Relaxed structures from a DFT study of the aqueous cleavage of the Mo-O bond of MoO2(OH)-OMoO2OH (a cluster model of MoO3) by H3PO4; 3 further explicit waters

They can include metastable forms and fragments. Learned potentials proposed many of the starting structures.

The reactants' complex (11 H, 2 Mo, 14 O and 1 P atoms, singlet), relaxed in B3LYP-D4 in a continuum of water:
28
pbc="F F F"
O 3.226 -2.426 1.509
Mo 1.713 -1.664 1.223
O 0.761 -1.734 2.665
O 1.981 0.021 0.787
O 0.785 -2.579 -0.179
Mo -0.598 -2.335 -1.391
O -1.262 -3.841 -1.81
O 0.013 -1.583 -2.81
O -1.926 -1.282 -0.647
O 0.479 2.04 1.241
P -1.027 1.942 0.859
O -1.402 3.474 0.818
O -1.264 1.23 -0.445
O -1.864 1.34 2.018
O -1.926 -1.168 2.223
O 2.668 1.309 -1.495
O 0.355 1.08 -2.445
H -2.033 -1.458 1.295
H -1.739 -0.286 -0.58
H 1.056 1.214 1.069
H -2.343 3.67 0.662
H 2.588 0.789 -0.657
H -1.897 0.294 2.106
H -1.003 -1.421 2.454
H 3.335 0.851 -2.031
H 1.338 1.189 -2.083
H -0.275 1.209 -1.653
H 0.258 0.124 -2.704

The products' complex (11 H, 2 Mo, 14 O and 1 P atoms, singlet), relaxed in B3LYP-D4 in a continuum of water:
28
pbc="F F F"
O -1.568 -2.363 1.018
Mo -1.45 -2.262 2.716
O -2.073 -0.736 3.192
O -2.426 -3.591 3.587
O 0.315 -2.382 3.209
Mo 1.711 -0.281 0.404
O 2.993 0.812 0.018
O 1.438 -1.329 -0.94
O 2.168 -1.229 1.791
O -2.202 1.355 1.518
P -1.321 1.091 0.247
O -1.34 2.28 -0.641
O -1.876 -0.165 -0.521
O 0.094 0.708 0.784
O 0.283 2.267 -2.655
O 0.505 -0.198 -3.298
O 2.581 2.901 -1.732
H -2.664 -4.419 3.127
H 1.071 -1.979 2.666
H -2.204 0.617 2.191
H 1.214 2.541 -2.303
H -1.795 -1.027 -0.031
H 0.83 -0.666 -2.493
H -0.364 2.31 -1.872
H 0.347 1.276 -2.932
H -0.353 -0.601 -3.502
H 2.822 2.161 -1.126
H 3.264 2.907 -2.421

An intermediate (11 H, 2 Mo, 14 O and 1 P atoms, singlet), relaxed in B3LYP-D4 in a continuum of water:
28
pbc="F F F"
O 4.459 -0.989 2.441
Mo 2.936 -0.96 1.645
O 1.985 -2.338 2.148
O 3.178 -1.031 -0.072
O 1.987 0.661 2.09
Mo 0.619 1.708 1.442
O 1.128 2.49 0.022
O 0.249 2.905 2.583
O -0.701 2.407 -2.248
O -3.105 0.393 -0.08
P -1.741 -0.294 0.151
O -1.88 -1.647 0.755
O -1.001 -0.282 -1.234
O -0.918 0.657 1.11
O 0.141 -3.204 0.566
O -3.034 2.764 -0.919
O 1.041 -1.882 -1.486
H -2.173 2.773 -1.42
H 0.003 2.677 -1.63
H -0.751 1.441 -2.111
H 0.503 -2.861 -0.316
H 1.247 -2.225 -2.37
H -3.094 1.393 -0.404
H 0.839 -2.911 1.252
H -2.923 3.399 -0.193
H -0.696 -2.63 0.718
H 1.887 -1.538 -1.095
H -0.186 -0.876 -1.344
